Relaxed point defects in Tb2C2Te (C2/c)

Each is one defect in a periodic cell, named by the atoms that it adds and removes. Nearby atoms may have rearranged, and its site needn't be the most stable one. Unless it was free, the lattice is the bulk crystal's, which may come from another functional.

One interstitial H atom (C8HTb8Te4), relaxed in r2SCAN with the lattice free:
21
Lattice="-7.0735 -2.1182 -0.0293 1.3968 -4.2336 -6.8606 5.6694 -2.0957 6.8761" pbc="T T T"
Tb -3.699 -5.515 -5.899
Tb -1.24 -3.498 -4.388
H -3.789 -4.104 -4.002
C -2.477 -5.798 -3.747
C -3.215 -4.734 -3.217
Tb 2.722 -4.946 -2.556
Tb -4.49 -2.984 -2.309
Te 0.383 -7.199 -1.76
Te 0.337 -3.027 -1.735
Tb -1.963 -5.055 -1.127
C 3.852 -4.752 -0.301
C -3.159 -2.624 -0.221
C -3.886 -3.68 0.149
C 3.26 -5.785 0.255
Tb 1.984 -3.409 0.921
Te -0.394 -5.428 1.665
Te -0.295 -1.19 1.666
Tb -2.602 -3.269 2.315
C 3.141 -3.706 3.197
C 2.563 -2.63 3.618
Tb 3.724 -2.892 5.894
